Relaxed structures from a DFT study of the etch step *RuO + *O → RuO2(g) (the Ru is an adatom, and takes O from the terrace) on Ru(0001) with 8.9 O per nm² on its terrace

They can include metastable forms and reference structures, such as a clean host or a free molecule. Learned potentials proposed many of the starting structures, and made any amorphous part.

A slab (O10Ru65), relaxed in r2SCAN+rVV10 with the first 32 atoms held:
75
Lattice="10.788 0 0 -5.394 9.3427 0 0 0 22.5" pbc="T T F"
Ru 0 1.557 6
Ru 2.697 1.557 6
Ru 5.394 1.557 6
Ru 8.091 1.557 6
Ru -1.348 3.893 6
Ru 1.349 3.893 6
Ru 4.046 3.893 6
Ru 6.743 3.893 6
Ru -2.697 6.229 6
Ru 0 6.229 6
Ru 2.697 6.229 6
Ru 5.394 6.229 6
Ru -4.045 8.564 6
Ru -1.348 8.564 6
Ru 1.349 8.564 6
Ru 4.046 8.564 6
Ru 1.349 0.779 8.126
Ru 4.045 0.779 8.126
Ru 6.743 0.779 8.126
Ru 9.44 0.779 8.126
Ru 0 3.114 8.126
Ru 2.697 3.114 8.126
Ru 5.394 3.114 8.126
Ru 8.091 3.114 8.126
Ru -1.348 5.45 8.126
Ru 1.349 5.45 8.126
Ru 4.046 5.45 8.126
Ru 6.743 5.45 8.126
Ru -2.697 7.786 8.126
Ru 0 7.786 8.126
Ru 2.697 7.786 8.126
Ru 5.394 7.786 8.126
Ru 5.375 1.526 10.239
Ru 2.702 1.571 10.249
Ru 8.094 1.566 10.236
Ru -1.369 3.894 10.241
Ru 1.363 3.888 10.246
Ru 6.758 3.892 10.23
Ru -2.702 6.224 10.247
Ru 2.662 6.248 10.243
Ru 5.409 6.235 10.249
Ru -1.338 8.562 10.232
Ru 4.03 8.572 10.228
Ru -0.015 1.561 10.298
Ru 4.03 3.882 10.254
Ru -0.006 6.241 10.257
Ru -4.048 8.557 10.27
Ru 1.341 8.556 10.253
Ru 1.319 0.804 12.348
Ru 5.462 3.085 12.266
Ru 4.008 5.496 12.281
Ru 4.036 0.772 12.389
Ru 6.711 0.806 12.409
Ru 9.503 0.766 12.408
Ru 0.001 3.092 12.414
Ru 8.071 3.144 12.396
Ru -1.388 5.423 12.402
Ru 1.38 5.45 12.403
Ru -2.801 7.699 12.397
Ru 2.71 7.749 12.431
Ru -0.002 7.784 12.441
Ru 5.47 7.768 12.405
Ru 2.774 3.148 12.494
Ru 6.649 5.469 12.509
O 2.64 1.509 13.615
O 8.086 1.583 13.595
O -1.384 3.889 13.64
O 1.369 3.898 13.642
O -0.014 6.205 13.607
O -1.438 8.543 13.585
O 4.118 8.521 13.622
O 1.36 8.586 13.635
O 6.731 6.98 13.793
Ru 4.685 4.258 14.211
O 4.702 4.233 15.87

A slab (O10Ru65), relaxed in r2SCAN+rVV10 with the first 32 atoms held:
75
Lattice="10.788 0 0 -5.394 9.3427 0 0 0 22.5" pbc="T T F"
Ru 0 1.557 6
Ru 2.697 1.557 6
Ru 5.394 1.557 6
Ru 8.091 1.557 6
Ru -1.348 3.893 6
Ru 1.349 3.893 6
Ru 4.046 3.893 6
Ru 6.743 3.893 6
Ru -2.697 6.229 6
Ru 0 6.229 6
Ru 2.697 6.229 6
Ru 5.394 6.229 6
Ru -4.045 8.564 6
Ru -1.348 8.564 6
Ru 1.349 8.564 6
Ru 4.046 8.564 6
Ru 1.349 0.779 8.126
Ru 4.045 0.779 8.126
Ru 6.743 0.779 8.126
Ru 9.44 0.779 8.126
Ru 0 3.114 8.126
Ru 2.697 3.114 8.126
Ru 5.394 3.114 8.126
Ru 8.091 3.114 8.126
Ru -1.348 5.45 8.126
Ru 1.349 5.45 8.126
Ru 4.046 5.45 8.126
Ru 6.743 5.45 8.126
Ru -2.697 7.786 8.126
Ru 0 7.786 8.126
Ru 2.697 7.786 8.126
Ru 5.394 7.786 8.126
Ru 5.383 1.524 10.242
Ru 8.09 1.549 10.242
Ru 2.701 1.574 10.234
Ru -2.701 6.243 10.209
Ru 2.666 6.241 10.221
Ru 5.414 6.23 10.24
Ru -1.355 8.559 10.23
Ru 1.351 8.552 10.228
Ru 4.034 8.562 10.242
Ru -0.007 1.574 10.268
Ru -1.351 3.89 10.256
Ru 1.358 3.879 10.27
Ru 4.036 3.883 10.253
Ru 6.756 3.911 10.261
Ru -0.017 6.228 10.288
Ru -4.035 8.565 10.297
Ru 5.462 3.07 12.292
Ru 1.351 5.492 12.34
Ru 4.045 5.512 12.264
Ru 5.407 7.77 12.338
Ru 1.365 0.779 12.413
Ru 4.039 0.796 12.377
Ru 6.722 0.799 12.413
Ru 8.042 3.096 12.401
Ru 6.612 5.408 12.441
Ru -1.39 5.454 12.391
Ru 0.032 7.749 12.388
Ru 2.67 7.705 12.416
Ru -2.762 7.767 12.389
Ru 9.461 0.776 12.474
Ru 0.005 3.143 12.48
Ru 2.791 3.153 12.51
O -1.412 3.938 13.635
O 1.393 4.057 13.64
O -2.817 6.207 13.614
O 4.106 8.424 13.611
O -1.355 8.535 13.574
O 1.338 8.537 13.64
O 0.051 1.525 13.667
O 2.739 1.537 13.669
O 8.013 1.585 13.663
Ru 4.701 4.293 14.223
O 4.738 4.321 15.879

A slab (O10Ru65), relaxed in r2SCAN+rVV10 with the first 32 atoms held:
75
Lattice="10.788 0 0 -5.394 9.3427 0 0 0 22.5" pbc="T T F"
Ru 0 1.557 6
Ru 2.697 1.557 6
Ru 5.394 1.557 6
Ru 8.091 1.557 6
Ru -1.348 3.893 6
Ru 1.349 3.893 6
Ru 4.046 3.893 6
Ru 6.743 3.893 6
Ru -2.697 6.229 6
Ru 0 6.229 6
Ru 2.697 6.229 6
Ru 5.394 6.229 6
Ru -4.045 8.564 6
Ru -1.348 8.564 6
Ru 1.349 8.564 6
Ru 4.046 8.564 6
Ru 1.349 0.779 8.126
Ru 4.045 0.779 8.126
Ru 6.743 0.779 8.126
Ru 9.44 0.779 8.126
Ru 0 3.114 8.126
Ru 2.697 3.114 8.126
Ru 5.394 3.114 8.126
Ru 8.091 3.114 8.126
Ru -1.348 5.45 8.126
Ru 1.349 5.45 8.126
Ru 4.046 5.45 8.126
Ru 6.743 5.45 8.126
Ru -2.697 7.786 8.126
Ru 0 7.786 8.126
Ru 2.697 7.786 8.126
Ru 5.394 7.786 8.126
Ru 0 1.549 10.227
Ru 2.722 1.53 10.219
Ru 5.382 1.577 10.25
Ru -1.355 3.889 10.239
Ru 6.735 3.87 10.235
Ru 5.423 6.231 10.216
Ru -0.005 6.253 10.225
Ru -1.325 8.576 10.249
Ru 4.031 8.568 10.219
Ru 8.102 1.569 10.337
Ru 1.326 3.913 10.26
Ru 4.072 3.884 10.253
Ru -2.684 6.222 10.285
Ru 2.673 6.25 10.261
Ru 1.338 8.548 10.262
Ru -4.053 8.563 10.263
Ru 1.394 0.817 12.332
Ru 2.65 3.091 12.267
Ru 4.021 5.498 12.277
Ru 3.993 0.778 12.407
Ru 6.762 0.806 12.415
Ru 9.455 0.768 12.412
Ru 0.016 3.084 12.384
Ru 8.08 3.117 12.405
Ru -1.281 5.426 12.391
Ru 6.754 5.54 12.413
Ru 5.468 7.702 12.412
Ru -2.797 7.752 12.402
Ru 2.732 7.781 12.38
Ru 5.341 3.143 12.488
Ru 1.487 5.375 12.47
Ru 0.019 7.747 12.468
O 0.108 1.523 13.62
O 5.367 1.544 13.648
O -1.334 3.866 13.623
O 6.748 3.958 13.628
O 0.104 6.131 13.635
O -1.461 8.54 13.613
O 4.101 8.515 13.612
O 1.416 8.577 13.63
O -4.041 7 13.797
Ru 3.44 4.237 14.225
O 3.476 4.225 15.882

A slab (O8Ru64), relaxed in r2SCAN+rVV10 with the first 32 atoms held:
72
Lattice="10.788 0 0 -5.394 9.3427 0 0 0 22.5" pbc="T T F"
Ru 0 1.557 6
Ru 2.697 1.557 6
Ru 5.394 1.557 6
Ru 8.091 1.557 6
Ru -1.348 3.893 6
Ru 1.349 3.893 6
Ru 4.046 3.893 6
Ru 6.743 3.893 6
Ru -2.697 6.229 6
Ru 0 6.229 6
Ru 2.697 6.229 6
Ru 5.394 6.229 6
Ru -4.045 8.564 6
Ru -1.348 8.564 6
Ru 1.349 8.564 6
Ru 4.046 8.564 6
Ru 1.349 0.779 8.126
Ru 4.045 0.779 8.126
Ru 6.743 0.779 8.126
Ru 9.44 0.779 8.126
Ru 0 3.114 8.126
Ru 2.697 3.114 8.126
Ru 5.394 3.114 8.126
Ru 8.091 3.114 8.126
Ru -1.348 5.45 8.126
Ru 1.349 5.45 8.126
Ru 4.046 5.45 8.126
Ru 6.743 5.45 8.126
Ru -2.697 7.786 8.126
Ru 0 7.786 8.126
Ru 2.697 7.786 8.126
Ru 5.394 7.786 8.126
Ru -0.001 1.553 10.23
Ru 2.708 1.559 10.239
Ru -1.363 3.881 10.239
Ru 4.055 3.888 10.249
Ru 6.741 3.869 10.216
Ru 0.003 6.254 10.234
Ru -1.334 8.572 10.24
Ru 4.027 8.569 10.226
Ru 5.376 1.572 10.27
Ru 8.112 1.576 10.311
Ru 1.338 3.894 10.267
Ru -2.695 6.224 10.285
Ru 5.397 6.223 10.254
Ru 2.688 6.251 10.269
Ru 1.335 8.542 10.251
Ru -4.048 8.562 10.27
Ru 1.378 0.824 12.333
Ru 6.755 0.823 12.34
Ru 2.748 3.143 12.292
Ru 3.959 5.424 12.288
Ru 3.998 0.846 12.352
Ru 9.458 0.772 12.403
Ru 0.002 3.104 12.39
Ru 5.316 3.07 12.362
Ru 8.069 3.09 12.402
Ru -1.311 5.432 12.385
Ru 1.422 5.413 12.37
Ru 6.735 5.54 12.406
Ru -2.809 7.748 12.401
Ru 5.467 7.704 12.412
Ru 0 7.783 12.446
Ru 2.721 7.772 12.383
O 0.101 1.534 13.616
O -1.367 3.881 13.626
O 6.628 3.883 13.561
O 0.09 6.147 13.611
O 4.093 8.504 13.601
O -1.462 8.651 13.569
O 1.384 8.677 13.59
O 6.732 6.994 13.805

A slab (O8Ru64), relaxed in r2SCAN+rVV10 with the first 32 atoms held:
72
Lattice="10.788 0 0 -5.394 9.3427 0 0 0 22.5" pbc="T T F"
Ru 0 1.557 6
Ru 2.697 1.557 6
Ru 5.394 1.557 6
Ru 8.091 1.557 6
Ru -1.348 3.893 6
Ru 1.349 3.893 6
Ru 4.046 3.893 6
Ru 6.743 3.893 6
Ru -2.697 6.229 6
Ru 0 6.229 6
Ru 2.697 6.229 6
Ru 5.394 6.229 6
Ru -4.045 8.564 6
Ru -1.348 8.564 6
Ru 1.349 8.564 6
Ru 4.046 8.564 6
Ru 1.349 0.779 8.126
Ru 4.045 0.779 8.126
Ru 6.743 0.779 8.126
Ru 9.44 0.779 8.126
Ru 0 3.114 8.126
Ru 2.697 3.114 8.126
Ru 5.394 3.114 8.126
Ru 8.091 3.114 8.126
Ru -1.348 5.45 8.126
Ru 1.349 5.45 8.126
Ru 4.046 5.45 8.126
Ru 6.743 5.45 8.126
Ru -2.697 7.786 8.126
Ru 0 7.786 8.126
Ru 2.697 7.786 8.126
Ru 5.394 7.786 8.126
Ru -1.347 3.875 10.233
Ru 1.347 3.872 10.227
Ru 4.035 3.877 10.239
Ru 6.743 3.887 10.241
Ru 5.396 6.248 10.237
Ru -1.363 8.57 10.22
Ru 4.063 8.575 10.225
Ru -0.026 1.58 10.262
Ru 2.716 1.577 10.27
Ru 5.37 1.561 10.268
Ru 8.108 1.572 10.267
Ru -2.709 6.248 10.277
Ru 0.003 6.242 10.266
Ru 2.707 6.234 10.287
Ru -4.051 8.539 10.275
Ru 1.338 8.551 10.261
Ru 1.328 0.802 12.273
Ru 4.037 0.822 12.348
Ru 6.741 0.834 12.277
Ru 9.43 0.824 12.342
Ru -1.38 5.461 12.33
Ru 5.363 3.046 12.41
Ru -0.017 3.079 12.407
Ru 2.71 3.078 12.403
Ru 8.111 3.063 12.399
Ru 4.06 5.455 12.421
Ru 6.753 5.521 12.411
Ru 1.359 5.566 12.403
Ru 0.074 7.729 12.4
Ru -2.729 7.76 12.355
Ru 2.59 7.763 12.403
Ru 5.443 7.801 12.412
O -1.381 8.587 13.533
O 1.343 3.913 13.571
O 4.031 3.85 13.64
O 6.752 3.857 13.575
O -1.356 3.957 13.601
O 4.007 8.649 13.555
O 5.404 6.275 13.665
O 1.339 7.025 13.806

A slab (O8Ru64), relaxed in r2SCAN+rVV10 with the first 32 atoms held:
72
Lattice="10.788 0 0 -5.394 9.3427 0 0 0 22.5" pbc="T T F"
Ru 0 1.557 6
Ru 2.697 1.557 6
Ru 5.394 1.557 6
Ru 8.091 1.557 6
Ru -1.348 3.893 6
Ru 1.349 3.893 6
Ru 4.046 3.893 6
Ru 6.743 3.893 6
Ru -2.697 6.229 6
Ru 0 6.229 6
Ru 2.697 6.229 6
Ru 5.394 6.229 6
Ru -4.045 8.564 6
Ru -1.348 8.564 6
Ru 1.349 8.564 6
Ru 4.046 8.564 6
Ru 1.349 0.779 8.126
Ru 4.045 0.779 8.126
Ru 6.743 0.779 8.126
Ru 9.44 0.779 8.126
Ru 0 3.114 8.126
Ru 2.697 3.114 8.126
Ru 5.394 3.114 8.126
Ru 8.091 3.114 8.126
Ru -1.348 5.45 8.126
Ru 1.349 5.45 8.126
Ru 4.046 5.45 8.126
Ru 6.743 5.45 8.126
Ru -2.697 7.786 8.126
Ru 0 7.786 8.126
Ru 2.697 7.786 8.126
Ru 5.394 7.786 8.126
Ru 2.695 1.569 10.242
Ru 8.074 1.561 10.243
Ru -1.351 3.884 10.234
Ru 4.03 3.897 10.239
Ru -2.693 6.219 10.249
Ru 2.714 6.229 10.239
Ru 5.388 6.239 10.23
Ru -1.347 8.575 10.227
Ru 1.346 8.58 10.242
Ru 4.061 8.562 10.249
Ru 5.386 1.534 10.251
Ru -0.004 1.555 10.285
Ru 1.343 3.877 10.267
Ru 6.749 3.885 10.315
Ru -0.017 6.226 10.261
Ru -4.064 8.571 10.253
Ru 6.762 5.444 12.345
Ru 1.411 5.517 12.322
Ru 2.602 7.747 12.298
Ru -2.58 7.751 12.29
Ru 1.264 0.731 12.36
Ru 4.084 0.747 12.403
Ru 9.5 0.7 12.362
Ru 6.694 0.764 12.385
Ru 0.05 3.127 12.359
Ru 5.409 3.11 12.436
Ru 2.647 3.181 12.411
Ru 8.092 3.163 12.405
Ru 4.023 5.429 12.367
Ru -1.406 5.505 12.417
Ru 5.408 7.868 12.364
Ru 0.017 7.712 12.507
O 2.584 1.502 13.545
O 8.162 1.487 13.543
O 5.441 6.289 13.529
O -1.257 3.894 13.594
O 5.4 1.537 13.673
O 4.026 3.929 13.65
O 1.442 6.964 13.742
O -1.417 7.043 13.757

A slab (O10Ru65), relaxed in r2SCAN+rVV10 with the first 32 atoms held:
75
Lattice="10.788 0 0 -5.394 9.3427 0 0 0 22.5" pbc="T T F"
Ru 0 1.557 6
Ru 2.697 1.557 6
Ru 5.394 1.557 6
Ru 8.091 1.557 6
Ru -1.348 3.893 6
Ru 1.349 3.893 6
Ru 4.046 3.893 6
Ru 6.743 3.893 6
Ru -2.697 6.229 6
Ru 0 6.229 6
Ru 2.697 6.229 6
Ru 5.394 6.229 6
Ru -4.045 8.564 6
Ru -1.348 8.564 6
Ru 1.349 8.564 6
Ru 4.046 8.564 6
Ru 1.349 0.779 8.126
Ru 4.045 0.779 8.126
Ru 6.743 0.779 8.126
Ru 9.44 0.779 8.126
Ru 0 3.114 8.126
Ru 2.697 3.114 8.126
Ru 5.394 3.114 8.126
Ru 8.091 3.114 8.126
Ru -1.348 5.45 8.126
Ru 1.349 5.45 8.126
Ru 4.046 5.45 8.126
Ru 6.743 5.45 8.126
Ru -2.697 7.786 8.126
Ru 0 7.786 8.126
Ru 2.697 7.786 8.126
Ru 5.394 7.786 8.126
Ru 5.385 1.577 10.237
Ru -1.366 3.9 10.229
Ru 1.341 3.88 10.226
Ru 4.055 3.895 10.246
Ru -0.002 6.234 10.235
Ru 2.695 6.242 10.242
Ru -4.045 8.537 10.216
Ru -1.362 8.557 10.238
Ru 4.069 8.568 10.218
Ru 2.706 1.545 10.255
Ru -0.015 1.557 10.291
Ru 8.095 1.582 10.256
Ru 6.74 3.877 10.258
Ru -2.701 6.247 10.277
Ru 5.383 6.246 10.267
Ru 1.349 8.569 10.298
Ru 2.635 3.061 12.314
Ru 4.037 5.424 12.329
Ru -1.323 5.473 12.324
Ru 1.338 5.487 12.279
Ru 6.715 5.511 12.342
Ru 4.087 0.803 12.373
Ru 6.754 0.8 12.424
Ru 9.401 0.783 12.382
Ru 1.353 0.877 12.422
Ru 0.108 3.085 12.415
Ru 5.316 3.117 12.4
Ru -2.72 7.742 12.401
Ru 0.047 7.724 12.355
Ru 2.637 7.772 12.395
Ru 5.442 7.771 12.386
Ru 8.135 3.116 12.467
O -1.233 4.003 13.597
O 6.669 4.037 13.57
O -1.283 8.493 13.556
O 4.035 8.514 13.572
O -4.031 8.615 13.624
O 8.119 1.523 13.682
O 5.36 1.573 13.657
O 1.432 2.382 13.778
O 3.843 5.485 14.343
Ru 2.246 6.272 14.433
O 1.148 6.771 15.572

A slab (O10Ru65), relaxed in r2SCAN+rVV10 with the first 32 atoms held:
75
Lattice="10.788 0 0 -5.394 9.3427 0 0 0 22.5" pbc="T T F"
Ru 0 1.557 6
Ru 2.697 1.557 6
Ru 5.394 1.557 6
Ru 8.091 1.557 6
Ru -1.348 3.893 6
Ru 1.349 3.893 6
Ru 4.046 3.893 6
Ru 6.743 3.893 6
Ru -2.697 6.229 6
Ru 0 6.229 6
Ru 2.697 6.229 6
Ru 5.394 6.229 6
Ru -4.045 8.564 6
Ru -1.348 8.564 6
Ru 1.349 8.564 6
Ru 4.046 8.564 6
Ru 1.349 0.779 8.126
Ru 4.045 0.779 8.126
Ru 6.743 0.779 8.126
Ru 9.44 0.779 8.126
Ru 0 3.114 8.126
Ru 2.697 3.114 8.126
Ru 5.394 3.114 8.126
Ru 8.091 3.114 8.126
Ru -1.348 5.45 8.126
Ru 1.349 5.45 8.126
Ru 4.046 5.45 8.126
Ru 6.743 5.45 8.126
Ru -2.697 7.786 8.126
Ru 0 7.786 8.126
Ru 2.697 7.786 8.126
Ru 5.394 7.786 8.126
Ru 5.37 1.569 10.234
Ru 8.097 1.563 10.23
Ru -1.358 3.908 10.214
Ru 1.349 3.875 10.245
Ru 4.054 3.899 10.221
Ru -2.7 6.242 10.239
Ru -0.029 6.238 10.232
Ru 2.697 6.23 10.246
Ru -4.04 8.55 10.234
Ru 4.056 8.553 10.218
Ru -0.011 1.555 10.29
Ru 2.707 1.562 10.275
Ru 6.742 3.88 10.279
Ru 5.393 6.249 10.27
Ru -1.365 8.563 10.257
Ru 1.359 8.565 10.295
Ru 5.409 3.16 12.342
Ru 4.083 5.384 12.346
Ru 1.28 5.486 12.28
Ru 9.402 0.747 12.379
Ru 4.064 0.779 12.39
Ru 6.754 0.791 12.39
Ru 1.357 0.903 12.412
Ru 0.08 3.081 12.417
Ru 8.115 3.098 12.39
Ru -1.351 5.429 12.372
Ru 6.659 5.392 12.356
Ru 2.638 7.731 12.412
Ru -2.707 7.79 12.442
Ru 0.059 7.754 12.362
Ru 5.389 7.798 12.376
Ru 2.628 3.144 12.505
O 8.09 1.547 13.639
O 5.38 1.653 13.586
O -1.286 3.878 13.603
O -2.801 6.133 13.577
O -1.234 8.528 13.603
O 3.994 8.511 13.609
O -4.077 8.651 13.603
O 1.341 2.344 13.804
O 3.385 4.405 13.999
Ru 2.371 5.989 14.359
O 1.663 6.676 15.694

A slab (O10Ru65), relaxed in r2SCAN+rVV10 with the first 32 atoms held:
75
Lattice="10.788 0 0 -5.394 9.3427 0 0 0 22.5" pbc="T T F"
Ru 0 1.557 6
Ru 2.697 1.557 6
Ru 5.394 1.557 6
Ru 8.091 1.557 6
Ru -1.348 3.893 6
Ru 1.349 3.893 6
Ru 4.046 3.893 6
Ru 6.743 3.893 6
Ru -2.697 6.229 6
Ru 0 6.229 6
Ru 2.697 6.229 6
Ru 5.394 6.229 6
Ru -4.045 8.564 6
Ru -1.348 8.564 6
Ru 1.349 8.564 6
Ru 4.046 8.564 6
Ru 1.349 0.779 8.126
Ru 4.045 0.779 8.126
Ru 6.743 0.779 8.126
Ru 9.44 0.779 8.126
Ru 0 3.114 8.126
Ru 2.697 3.114 8.126
Ru 5.394 3.114 8.126
Ru 8.091 3.114 8.126
Ru -1.348 5.45 8.126
Ru 1.349 5.45 8.126
Ru 4.046 5.45 8.126
Ru 6.743 5.45 8.126
Ru -2.697 7.786 8.126
Ru 0 7.786 8.126
Ru 2.697 7.786 8.126
Ru 5.394 7.786 8.126
Ru 5.374 1.569 10.231
Ru 8.098 1.58 10.249
Ru -1.366 3.903 10.228
Ru 4.049 3.887 10.231
Ru 6.742 3.882 10.25
Ru -0.015 6.247 10.216
Ru 2.695 6.236 10.233
Ru -4.046 8.543 10.219
Ru -1.362 8.56 10.239
Ru 4.061 8.56 10.223
Ru -0.01 1.553 10.29
Ru 2.704 1.556 10.273
Ru 1.352 3.871 10.253
Ru -2.708 6.246 10.27
Ru 5.39 6.251 10.267
Ru 1.357 8.565 10.299
Ru 4.037 5.401 12.305
Ru -1.335 5.474 12.317
Ru 1.301 5.493 12.272
Ru 6.711 5.515 12.343
Ru 4.095 0.805 12.384
Ru 6.759 0.79 12.427
Ru 9.401 0.775 12.38
Ru 1.361 0.899 12.414
Ru 0.079 3.079 12.416
Ru 5.345 3.091 12.368
Ru -2.72 7.741 12.401
Ru 0.047 7.738 12.35
Ru 2.641 7.744 12.403
Ru 5.43 7.77 12.394
Ru 2.656 3.148 12.529
Ru 8.134 3.118 12.464
O -1.249 4.002 13.601
O 6.667 4.031 13.561
O -1.286 8.49 13.561
O 4.023 8.519 13.584
O -4.032 8.63 13.61
O 8.12 1.523 13.678
O 5.377 1.566 13.661
O 1.351 2.349 13.802
O 3.375 4.474 14.009
Ru 2.332 6.03 14.364
O 1.558 6.659 15.69
